Relaxed structures: amorphous SiO2/HfO2 with an oxide layer of 75% Ti and 25% Cs

Each slab has the added oxide between SiO2 below and HfO2 above. Learned potentials melted, quenched and relaxed it. DFT then relaxed only its middle, for up to 12 steps.

A slab (Cs2Hf24O109Si24Ti6), relaxed in r2SCAN:
165
Lattice="10.5 0 0 0 10.5 0 0 0 29" pbc="T T F"
O 9.397 2.346 5.056
O 0.727 4.237 5.09
O 8.346 4.826 5.064
O 1.41 1.772 5.526
Si 9.644 3.925 5.458
O 10.32 10.194 5.547
O 3.377 3.662 5.734
O 6.551 6.678 5.67
Si 10.37 1.303 5.842
Si 1.814 3.294 5.936
O 2.364 9.515 6.051
Si 7.235 5.285 6.18
O 6.019 4.172 6.325
O 4.699 8.564 6.275
Si 0.819 9.331 6.502
O 4.219 6.012 6.595
Si 4.443 4.417 6.718
Si 5.361 7.169 6.662
O 0.429 7.787 6.83
O 9.6 4.135 7.045
Si 3.451 9.07 7.179
O 9.992 1.498 7.424
O 1.483 3.366 7.534
O 7.773 5.666 7.689
O 2.749 7.837 8.017
O 0.869 9.965 8.002
O 4.112 3.984 8.242
Si 0.24 4.218 8.164
Si 1.226 7.245 8.179
O 5.928 7.349 8.19
O 4.053 10.207 8.182
O 0.948 5.666 8.275
O 8.255 8.214 8.507
Si 10.428 0.563 8.677
Si 7.374 6.869 8.702
O 8.983 0.073 9.154
O 4.87 1.701 9.392
Si 4.914 0.105 9.498
Si 7.958 9.448 9.537
O 6.429 10.012 9.477
O 10.118 3.907 9.565
Si 4.5 3.233 9.669
O 0.755 7.739 9.659
O 0.432 1.424 9.927
O 7.345 6.577 10.309
O 5.91 3.706 10.453
Si 10.07 2.66 10.578
O 3.18 3.414 10.618
O 8.472 2.448 10.748
O 4.218 10.184 10.904
O 8.372 8.89 11.002
Ti 1.456 7.184 11.241
Si 7.127 3.105 11.423
O 1.74 5.414 11.476
O 3.124 7.891 11.478
Si 7.897 7.465 11.605
Si 2.026 3.825 11.744
O 0.554 3.111 11.759
Si 3.596 9.322 12.11
O 6.48 1.948 12.369
O 7.673 4.258 12.412
O 8.97 6.592 12.411
O 0.611 8.091 12.521
O 6.713 7.901 12.628
Cs 4.844 5.476 12.819
O 2.312 10.014 12.847
O 2.637 3.585 13.18
O 4.59 9.057 13.35
O 8.85 1.438 13.414
Si 1.171 9.143 13.614
Si 7.245 1.4 13.713
Ti 8.591 5.25 13.676
Si 6.137 8.893 13.799
O 6.811 10.352 13.896
O 10.462 10.039 14.188
O 0.806 2.053 14.29
Si 10.047 1.103 14.473
O 7.223 5.728 14.633
O 1.597 8.277 14.932
O 6.976 2.369 14.993
Ti 2.247 3.025 14.966
O 9.447 4.127 14.971
O 4.123 3.482 15.112
O 9.675 6.681 15.218
O 6.254 8.147 15.214
O 1.53 4.584 15.693
O 9.393 1.196 15.957
Hf 7.758 7.093 16.113
Ti 0.126 8.122 16.12
O 2.455 1.598 16.267
Cs 3.747 6.527 16.299
Hf 8.24 3.161 16.381
Ti 10.431 5.101 16.428
O 8.849 8.789 16.454
Ti 4.986 3 16.584
O 5.269 1.275 17.053
O 8.49 5.343 17.125
O 6.502 3.977 17.177
O 0.544 9.578 17.166
O 10.266 3.661 17.541
O 0.433 6.857 17.513
Hf 2.042 0.351 17.682
O 3.864 3.733 17.795
Hf 9.123 10.496 17.814
O 8.062 1.807 17.86
O 6.905 7.136 17.941
O 3.545 9.254 17.89
O 7.106 9.939 18.415
O 0.366 1.158 18.498
Hf 5.139 10.457 18.49
Hf 7.15 5.215 18.935
O 3.277 1.113 19.1
O 9.238 9.004 19.296
Hf 10.432 2.841 19.452
Hf 0.156 7.623 19.544
Hf 3.743 2.995 19.609
O 8.545 3.864 19.62
Hf 7.178 8.201 19.645
Hf 7.242 2.254 19.651
O 5.822 3.764 19.676
Hf 3.291 8.184 19.732
O 1.621 9.154 19.727
O 1.815 3.402 19.801
O 5.242 8.929 19.903
O 2.045 6.61 19.994
O 8.849 6.558 20
O 5.551 1.192 20.082
O 8.984 1.272 20.144
O 5.895 6.408 20.069
O 0.232 2.405 21.709
O 3.738 2.401 21.707
O 7.238 2.403 21.708
O 0.23 7.656 21.722
O 3.737 7.653 21.719
O 7.239 7.655 21.721
O 0.24 5.13 21.915
O 3.74 5.128 21.911
O 7.241 5.128 21.913
O 0.239 10.377 21.908
O 3.739 10.374 21.905
O 7.24 10.375 21.908
Hf 1.989 0.99 22.19
Hf 5.491 0.989 22.191
Hf 8.989 0.993 22.193
Hf 1.99 6.242 22.204
Hf 5.492 6.241 22.204
Hf 8.989 6.245 22.208
Hf 0.24 3.654 23.297
Hf 3.74 3.652 23.293
Hf 7.241 3.652 23.296
Hf 0.238 8.909 23.303
Hf 3.74 8.908 23.3
Hf 7.24 8.907 23.302
O 1.989 2.36 23.661
O 5.489 2.358 23.663
O 8.988 2.36 23.668
O 1.993 4.8 23.727
O 5.49 4.799 23.726
O 8.991 4.801 23.728
O 1.987 7.613 23.675
O 5.489 7.612 23.676
O 8.987 7.613 23.683
O 1.991 10.055 23.721
O 5.488 10.055 23.722
O 8.99 10.056 23.724

A slab (Cs2Hf24O109Si24Ti6), relaxed in r2SCAN:
165
Lattice="10.5 0 0 0 10.5 0 0 0 29" pbc="T T F"
O 9.19 0.723 5.048
O 6.332 1.3 5.027
O 3.861 0.31 5.19
O 1.359 10.039 5.274
O 3.289 8.157 5.454
O 3.444 5.372 5.607
Si 7.74 1.018 5.801
Si 2.856 9.693 5.836
Si 10.483 0.13 5.919
Si 4.929 1.329 5.881
O 4.402 2.863 5.961
Si 3.821 6.833 6.233
O 5.456 6.79 6.25
O 7.414 4.981 6.52
O 1.947 3.514 6.606
Si 3.469 4.04 6.556
O 8.003 7.577 6.616
O 7.447 10.14 6.583
O 0.426 1.409 6.789
O 7.867 2.301 6.788
O 9.841 3.925 6.754
O 9.927 9.384 6.792
Si 6.879 6.454 6.945
Si 0.567 2.962 7.18
Si 8.284 3.799 7.216
Si 8.409 9.022 7.221
O 5.157 0.792 7.414
O 3.045 9.826 7.467
O 3.082 6.84 7.711
O 3.98 4.497 8.061
O 5.314 8.679 8.234
Si 4.472 10.071 8.24
O 6.716 6.516 8.564
O 0.556 2.949 8.798
O 8.104 3.951 8.808
O 8.279 9.181 8.813
Si 3.461 5.811 8.864
Si 5.736 7.52 9.336
O 2.147 5.375 9.648
O 4.275 0.117 9.711
O 4.488 6.612 9.841
Si 0.209 2.501 10.339
Si 8.04 3.953 10.425
Si 8.143 8.685 10.355
O 9.351 7.59 10.49
O 6.636 8.046 10.554
O 9.138 2.757 10.748
O 0.577 0.989 10.784
O 6.442 3.877 10.853
Si 2.016 4.805 11.139
O 8.745 5.216 11.207
Si 4.271 0.565 11.252
O 1.244 3.394 11.251
O 4.489 2.166 11.386
Si 9.787 6.417 11.549
O 8.071 9.868 11.478
O 3.597 4.574 11.673
O 0.857 5.863 11.72
O 2.849 0.077 11.802
Si 5.048 3.637 11.777
Si 1.249 0.175 12.041
O 5.455 10.273 11.983
O 0.58 9.177 12.059
Si 6.947 10.268 12.639
O 9.545 7.172 12.972
O 7.155 1.266 13.262
O 5.621 3.782 13.279
Si 10.291 8.576 13.355
O 1.061 0.76 13.519
O 6.894 9.199 13.844
O 9.38 9.679 14.097
Ti 6.492 2.544 14.403
Cs 0.877 3.806 14.523
O 0.907 8.289 14.518
Cs 4.522 7.554 15.003
Hf 0.828 0.01 15.394
O 5.071 2.041 15.363
Ti 7.907 9.264 15.436
O 7.839 2.916 15.541
O 2.395 1.243 15.842
O 10.044 1.443 15.846
O 7.485 7.584 15.924
O 9.62 6.134 15.992
Hf 0.646 7.545 16.418
O 6.663 10.114 16.436
O 6.822 5.195 16.519
Si 8.084 6.213 16.539
O 2.185 6.284 16.484
O 2.027 9.215 16.542
O 9.71 9.267 16.54
Ti 3.753 2.05 16.624
Ti 8.973 2.31 16.926
O 2.713 3.617 16.977
O 4.12 0.624 17.941
Ti 2.596 5.175 17.863
O 8.314 0.976 18.008
O 10.403 3.017 18.043
O 4.874 3.009 18.097
O 4.394 5.755 18.059
O 8.38 6.176 18.184
O 0.844 0.418 18.286
Hf 6.082 4.579 18.344
O 4.404 8.567 18.26
Hf 6.019 9.83 18.341
O 7.957 3.547 18.393
O 0.672 5.464 18.438
O 0.692 8.226 18.383
O 7.802 8.835 18.507
Hf 2.565 9.734 18.493
Hf 9.635 9.821 18.649
Ti 9.579 4.647 18.934
O 6.155 0.813 19.692
Hf 0.867 1.934 19.742
Hf 4.397 7.147 19.745
Hf 4.288 2.007 19.79
Hf 7.854 2.012 19.84
O 2.659 6.038 19.756
O 6.202 6.046 19.785
Hf 0.86 6.966 19.94
Hf 7.845 7.32 19.871
O 2.635 0.739 19.958
O 9.587 0.807 20.126
O 2.58 3.225 20.134
O 2.587 8.517 20.208
O 6.121 3.325 20.275
O 9.642 3.353 20.339
O 9.551 5.951 20.305
O 6.056 8.543 20.267
O 9.619 8.534 20.297
O 0.859 2.154 21.929
O 4.356 2.155 21.93
O 7.858 2.154 21.93
O 0.859 7.405 21.933
O 4.356 7.404 21.934
O 7.855 7.406 21.934
O 0.856 4.676 22.122
O 4.357 4.677 22.126
O 7.857 4.677 22.124
O 0.857 9.926 22.124
O 4.36 9.929 22.123
O 7.856 9.926 22.127
Hf 2.606 3.559 22.414
Hf 6.107 3.559 22.414
Hf 9.607 3.558 22.414
Hf 2.608 8.809 22.417
Hf 6.106 8.807 22.42
Hf 9.607 8.808 22.418
Hf 0.858 0.893 23.51
Hf 4.358 0.893 23.512
Hf 7.858 0.892 23.513
Hf 0.857 6.142 23.512
Hf 4.356 6.143 23.515
Hf 7.857 6.143 23.513
O 2.606 2.183 23.887
O 6.108 2.177 23.881
O 9.607 2.178 23.883
O 2.604 4.991 23.941
O 6.108 4.987 23.943
O 9.607 4.989 23.941
O 2.607 7.433 23.89
O 6.104 7.428 23.889
O 9.607 7.429 23.887
O 2.608 10.243 23.94
O 6.106 10.237 23.948
O 9.608 10.239 23.945

A slab (Cs2Hf24O109Si24Ti6), relaxed in r2SCAN:
165
Lattice="10.5 0 0 0 10.5 0 0 0 29" pbc="T T F"
O 3.067 4.83 5.066
O 4.667 7.1 5.134
O 5.625 4.54 5.186
O 2.52 8.545 5.261
O 5.421 1.825 5.446
O 1.335 2.779 5.475
O 0.708 10.421 5.518
Si 4.436 5.567 5.58
O 0.04 7.7 5.595
O 4.965 9.688 5.578
O 9.241 5.176 5.706
O 7.597 3.036 5.945
Si 4.02 8.399 5.87
O 3.071 0.876 5.967
Si 1.106 8.886 5.978
Si 1.522 1.25 6.081
Si 5.995 3.208 6.05
Si 2.011 4.146 6.108
Si 4.64 0.647 6.212
Si 10.241 6.297 6.373
O 1.077 5.396 6.561
Si 8.636 4.002 6.675
O 4.352 5.691 7.2
O 9.753 3.099 7.416
O 2.792 3.655 7.461
O 3.855 8.33 7.5
O 1.115 1.322 7.626
O 5.402 3.393 7.575
O 1.316 8.785 7.605
O 5.012 0.699 7.796
O 7.817 4.798 7.832
O 9.558 6.74 7.793
Si 4.153 4.334 8.059
Si 10.461 2.067 8.434
Si 2.661 8.774 8.522
Si 8.626 5.834 8.761
O 9.53 0.902 9.081
O 3.026 10.226 9.136
Si 4.475 0.426 9.293
O 3.988 4.687 9.606
O 7.565 6.745 9.561
O 0.604 2.893 9.658
O 9.455 4.984 9.83
O 2.641 7.849 9.857
O 5.58 9.987 10.023
O 4.166 1.74 10.217
Si 9.532 0.233 10.567
O 10.436 9.4 10.714
O 8.005 10.383 10.887
Si 4.303 5.084 11.147
Si 7.086 6.572 11.098
O 5.79 5.656 11.232
Si 6.631 9.662 11.22
Si 0.477 2.73 11.255
O 10.459 6.788 11.345
Si 9.673 5.4 11.385
Si 2.909 7.811 11.466
O 10.052 1.423 11.587
Si 3.555 2.248 11.644
O 6.788 8.083 11.562
O 3.34 6.258 11.733
O 1.962 2.423 11.777
O 4.197 3.696 11.975
O 10.385 4.064 11.974
O 8.201 5.785 11.995
Si 0.046 8.306 11.976
O 4.006 8.884 12.053
O 1.647 8.235 12.364
O 6.08 10.286 12.615
O 3.849 1.09 12.757
Si 4.514 10.109 12.993
O 9.632 8.697 13.172
O 0.453 5.503 14.492
O 4.364 9.996 14.588
Cs 10.434 0.459 14.741
Cs 7.426 7.852 14.834
Ti 1.881 6.577 14.912
O 4.078 3.018 15.083
O 3.381 5.644 15.079
O 2.34 8.397 15.103
Ti 4.043 1.267 15.451
O 8.881 3.588 15.924
Ti 3.585 4.255 16.331
Hf 0.011 4.763 16.306
Ti 3.491 9.002 16.29
O 2.562 0.691 16.373
O 5.876 5.159 16.45
O 5.337 1.017 16.568
O 1.86 3.757 16.554
O 1.351 6.496 16.613
O 4.884 7.92 16.608
Ti 7.534 4.503 16.825
O 8.812 5.947 16.797
O 4.191 3.2 17.932
O 2.748 8.638 17.949
O 7.274 2.893 18.109
Hf 5.528 6.669 18.121
O 0.014 0.159 18.218
O 0.008 2.651 18.196
O 3.59 5.733 18.196
O 7.313 7.848 18.219
Hf 1.736 1.366 18.34
O 7.197 0.282 18.398
O 0.166 5.301 18.401
O 10.423 7.802 18.43
O 7.229 5.44 18.518
Hf 5.455 1.519 18.567
Hf 1.735 6.78 18.631
O 3.649 0.597 18.653
Hf 8.883 1.485 18.721
Ti 8.846 6.781 18.795
O 5.149 8.217 19.495
O 2.045 2.917 19.674
Hf 3.735 4.202 19.715
Hf 0.229 3.967 19.845
Hf 0.068 9.295 19.833
Hf 7.03 9.27 19.754
Hf 3.517 9.434 19.81
Hf 7.123 4.044 19.936
O 5.429 2.903 20.102
O 1.708 0.229 20.167
O 8.885 2.907 20.155
O 5.376 5.478 20.186
O 1.848 8.159 20.17
O 8.77 8.17 20.159
O 5.438 0.138 20.286
O 8.926 0.204 20.292
O 1.922 5.406 20.256
O 8.929 5.499 20.282
O 0.129 4.308 21.936
O 3.626 4.307 21.938
O 7.125 4.308 21.936
O 0.127 9.559 21.935
O 3.626 9.557 21.936
O 7.127 9.558 21.933
O 0.129 1.585 22.129
O 3.628 1.585 22.13
O 7.127 1.584 22.129
O 0.128 6.835 22.13
O 3.627 6.833 22.133
O 7.128 6.834 22.129
Hf 1.877 0.472 22.42
Hf 5.377 0.471 22.419
Hf 8.878 0.472 22.418
Hf 1.877 5.721 22.422
Hf 5.377 5.721 22.421
Hf 8.878 5.721 22.42
Hf 0.128 3.057 23.519
Hf 3.628 3.056 23.52
Hf 7.128 3.056 23.519
Hf 0.128 8.308 23.519
Hf 3.629 8.307 23.52
Hf 7.128 8.307 23.517
O 1.878 1.909 23.944
O 5.378 1.911 23.944
O 8.877 1.909 23.943
O 1.875 4.351 23.896
O 5.377 4.353 23.895
O 8.877 4.35 23.892
O 1.877 7.16 23.945
O 5.379 7.162 23.943
O 8.878 7.16 23.944
O 1.875 9.602 23.893
O 5.378 9.602 23.892
O 8.876 9.601 23.89

A slab (Cs2Hf24O109Si24Ti6), relaxed in r2SCAN:
165
Lattice="10.5 0 0 0 10.5 0 0 0 29" pbc="T T F"
O 4.816 9.271 5.135
O 5.303 1.534 5.261
O 7.318 10.379 5.346
O 2.946 6.941 5.358
O 1.127 8.597 5.449
O 5.71 4.229 5.562
Si 5.718 0.02 5.709
O 1.994 0.681 5.778
O 5.503 6.865 5.843
O 0.053 6.23 5.925
Si 4.252 7.87 5.851
Si 1.434 7.113 6.044
Si 5.011 2.874 6.143
O 3.381 3.003 6.109
O 7.854 5.862 6.061
O 9.991 10.393 6.052
O 0.699 2.908 6.219
O 8.59 2.023 6.336
Si 6.28 5.552 6.349
Si 1.025 9.971 6.277
Si 8.499 0.38 6.358
Si 2.096 2.129 6.535
Si 9.253 5.872 6.893
Si 9.8 2.844 7.066
O 5.594 0.103 7.332
O 3.852 8.416 7.318
O 9.397 4.352 7.432
O 5.571 2.79 7.688
O 1.685 7.072 7.663
O 1.512 9.627 7.808
O 8.112 10.235 7.801
O 6.005 5.307 7.95
O 2.183 1.842 8.139
O 9.069 6.907 8.157
Si 2.499 8.381 8.199
O 10.091 1.973 8.402
Si 6.66 10.375 8.514
Si 5.738 3.947 8.827
Si 0.991 1.769 9.215
O 6.907 1.167 9.552
O 6.45 9.148 9.552
Si 9.341 6.431 9.725
O 6.974 3.748 9.761
O 2.667 8.463 9.774
O 4.51 4.176 9.883
O 10.476 5.29 9.91
O 1.008 0.439 10.126
O 1.219 3.041 10.154
O 4.517 6.797 10.439
O 2.316 5.426 10.494
O 9.595 7.804 10.523
O 8.194 5.655 10.56
Si 1.044 4.483 10.798
Si 3.892 5.349 10.824
O 9.204 0.879 11.033
Si 7.665 1.299 11.011
Si 3.678 8.104 10.97
Si 7.454 4.352 11.188
Si 6.199 9.265 11.172
O 4.584 9.416 11.279
Si 0.172 0.439 11.53
O 6.863 0.108 11.83
O 7.702 2.797 11.756
O 6.586 7.905 11.913
Ti 9.926 7.859 12.307
O 0.971 1.514 12.419
O 0.981 4.144 12.431
O 3.83 5.162 12.432
O 6.719 5.18 12.399
O 2.973 7.761 12.36
O 0.113 9.579 12.384
O 0.645 6.64 12.512
Cs 4.753 2.522 12.807
Si 6.99 6.738 12.995
Ti 2.336 6.196 13.11
O 8.558 7.07 13.235
Si 0.874 2.772 13.449
Cs 2.846 10.254 14.054
O 10 2.573 14.241
O 2.185 2.695 14.38
O 6.166 6.899 14.355
O 2.317 6.649 14.769
O 6.072 1.512 14.939
O 4.143 3.454 16.085
O 4.151 8.702 16.12
O 1.148 8.888 16.092
Hf 9.836 2.575 16.246
O 0.83 3.95 16.202
Hf 5.595 7.272 16.223
Ti 2.487 7.766 16.311
Ti 5.427 2.023 16.394
Ti 2.436 2.73 16.375
O 8.369 3.816 16.381
O 4.111 6.189 16.68
O 3.783 1.103 16.829
O 1.104 1.342 16.765
O 9.131 0.957 17.591
O 6.116 3.425 17.679
O 6.423 6.059 17.744
O 1.922 6.722 17.747
O 6.268 8.715 17.653
O 6.245 0.76 17.753
O 9.503 6.036 17.878
O 9.318 8.961 17.859
Hf 0.628 10.069 17.881
O 2.506 3.822 18
Hf 0.808 4.991 18.024
Hf 4.406 4.559 18.086
Hf 4.466 10.017 18.074
Hf 7.926 4.573 18.155
O 2.531 9.322 18.171
Ti 7.77 9.883 18.316
O 10.018 3.457 18.421
Hf 9.485 7.375 19.412
O 4.416 8.419 19.449
Hf 9.427 1.859 19.463
Hf 5.957 2.086 19.472
Hf 6.081 7.243 19.454
Hf 2.491 7.608 19.521
O 0.525 0.639 19.63
O 7.767 3.136 19.595
O 0.664 8.482 19.554
O 4.55 3.358 19.652
O 4.307 5.965 19.667
O 7.729 8.5 19.668
O 4.589 0.525 19.777
O 7.828 0.531 19.832
O 0.84 5.864 19.88
O 7.812 5.92 19.887
O 2.564 1.775 21.511
O 6.059 1.772 21.512
O 9.564 1.771 21.517
O 2.566 7.025 21.518
O 6.061 7.022 21.521
O 9.561 7.021 21.521
O 2.558 4.498 21.713
O 6.06 4.497 21.712
O 9.564 4.494 21.712
O 2.56 9.75 21.716
O 6.062 9.744 21.711
O 9.561 9.745 21.708
Hf 0.81 0.361 21.998
Hf 4.312 0.359 21.999
Hf 7.811 0.36 21.998
Hf 0.811 5.61 22.006
Hf 4.31 5.612 22.006
Hf 7.813 5.611 22.003
Hf 2.56 3.022 23.098
Hf 6.059 3.024 23.096
Hf 9.562 3.025 23.099
Hf 2.561 8.275 23.103
Hf 6.062 8.273 23.103
Hf 9.562 8.277 23.1
O 0.819 1.729 23.471
O 4.313 1.729 23.47
O 7.804 1.732 23.468
O 0.809 4.169 23.531
O 4.307 4.169 23.527
O 7.813 4.171 23.523
O 0.817 6.982 23.475
O 4.311 6.979 23.48
O 7.813 6.981 23.476
O 0.807 9.422 23.525
O 4.312 9.419 23.524
O 7.812 9.423 23.524

A slab (Cs2Hf24O109Si24Ti6), relaxed in r2SCAN:
165
Lattice="10.5 0 0 0 10.5 0 0 0 29" pbc="T T F"
O 3.835 1.949 5.126
O 5.42 7.312 5.125
O 4.566 9.791 5.208
O 7.179 9.641 5.286
O 4.214 4.76 5.373
O 2.009 0.063 5.559
O 0.617 8.298 5.617
O 9.753 10.49 5.618
O 2.869 7.014 5.664
Si 5.799 8.831 5.691
Si 3.579 0.453 5.769
O 0.619 5.64 5.752
Si 4.319 6.324 5.868
O 7.817 1.751 5.975
Si 3.627 3.347 5.972
Si 8.202 0.136 6.098
O 2.006 3.444 6.15
Si 0.658 9.84 6.114
Si 1.352 7.005 6.212
O 9.778 3.491 6.26
Si 0.667 4.243 6.582
Si 8.435 2.931 6.96
O 3.978 0.544 7.347
O 5.976 8.555 7.284
O 4.425 3.103 7.368
O 7.401 4.099 7.483
O 4.625 6.351 7.471
O 0.725 9.852 7.723
O 8.092 10.269 7.693
O 1.272 7.04 7.846
Si 4.677 1.736 8.206
O 0.771 4.534 8.181
O 8.822 2.155 8.327
Si 5.634 7.336 8.297
O 6.238 1.427 8.53
Si 7.788 0.97 8.741
O 6.863 6.361 8.747
Si 7.134 4.769 8.959
Si 1.125 5.892 8.992
Si 1.232 9.788 9.232
O 2.489 8.769 9.332
O 1.739 0.768 9.621
O 5.012 8.102 9.593
O 4.03 1.967 9.655
O 5.814 4.186 9.733
O 8.41 4.414 9.902
O 2.444 5.843 9.911
O 10.441 5.978 10.085
O 8.009 0.596 10.264
O 0.121 9.37 10.344
Si 3.723 8.716 10.377
Si 3.013 1.131 10.555
Si 9.674 4.763 10.857
O 3.753 10.229 11.001
O 0.069 3.442 11.261
Si 5.487 4.441 11.31
Si 2.875 6.12 11.453
O 3.426 7.65 11.559
O 2.446 2.12 11.7
O 4.039 5.032 11.689
Si 7.764 0.41 11.835
O 6.557 5.575 11.756
Si 10.378 9.76 11.912
O 0.29 0.817 12.155
Si 0.894 2.343 12.194
O 5.663 3.113 12.224
O 9.156 5.505 12.204
O 8.792 9.719 12.29
O 6.363 10.277 12.271
O 8.113 1.778 12.649
O 1.79 5.972 12.651
Si 7.704 5.745 12.901
O 0.531 8.659 12.886
Ti 6.902 2.824 13.525
O 7.489 7.206 13.487
Ti 6.676 8.884 13.521
O 0.979 2.854 13.718
Ti 0.683 7.027 13.747
O 7.453 4.51 13.948
O 5.043 8.622 14.179
O 9.825 6.228 14.695
Cs 4.23 5.986 14.896
O 3.983 3.067 15.037
O 7.178 9.603 15.041
O 6.523 2.079 15.1
Ti 2.127 2.85 15.203
O 1.344 7.423 15.347
Cs 9.475 0.66 15.737
Hf 5.343 9.428 16.02
O 1.897 1.336 16.109
Ti 5.103 2.347 16.263
O 1.859 4.227 16.286
O 4.56 0.647 16.444
Ti 10.29 6.789 16.374
O 9.276 8.2 16.76
O 3.866 8.421 16.782
O 6.207 3.015 17.709
O 9.088 5.853 17.735
O 6.478 9.128 17.737
O 3.74 2.644 17.841
O 1.091 6.346 17.835
O 8.977 2.728 17.871
O 3.688 5.943 17.998
O 6.556 6.042 18.004
O 1.534 9.536 17.993
Hf 2.419 0.939 18.064
Hf 7.843 7.633 18.189
Hf 2.667 7.744 18.188
Hf 7.87 4.245 18.333
Hf 2.513 4.283 18.274
O 1.232 2.567 18.359
O 4.106 0.535 19.193
O 9.395 0.469 19.273
Hf 10.126 2.326 19.475
Hf 5.218 2.512 19.463
Hf 5.146 6.013 19.489
O 4.176 7.938 19.53
O 9.364 7.853 19.502
Hf 5.506 9.608 19.545
Hf 10.45 6.022 19.56
Hf 0.168 9.524 19.557
O 4.096 4.225 19.748
O 9.289 4.315 19.83
O 1.424 4.622 19.934
O 1.395 0.709 19.98
O 6.504 0.851 19.991
O 6.608 4.215 19.963
O 1.411 7.734 19.991
O 6.703 7.802 19.97
O 0.211 2.541 21.626
O 5.457 2.557 21.625
O 0.215 6.044 21.627
O 5.46 6.047 21.625
O 0.208 9.55 21.62
O 5.458 9.544 21.617
O 2.735 2.551 21.824
O 7.985 2.55 21.819
O 2.738 6.048 21.82
O 7.99 6.045 21.814
O 2.735 9.549 21.812
O 7.982 9.546 21.824
Hf 1.62 0.798 22.106
Hf 6.873 0.799 22.106
Hf 1.622 4.299 22.112
Hf 6.869 4.299 22.109
Hf 1.622 7.799 22.104
Hf 6.871 7.794 22.106
Hf 9.456 2.546 23.208
Hf 4.206 2.55 23.21
Hf 4.207 6.049 23.21
Hf 9.455 6.045 23.207
Hf 4.206 9.548 23.201
Hf 9.458 9.545 23.205
O 0.249 0.794 23.58
O 3.059 0.797 23.632
O 5.498 0.8 23.573
O 8.309 0.799 23.633
O 0.249 4.294 23.582
O 3.058 4.302 23.641
O 5.5 4.301 23.584
O 8.308 4.299 23.636
O 0.25 7.801 23.574
O 3.059 7.802 23.631
O 5.5 7.799 23.577
O 8.309 7.792 23.633
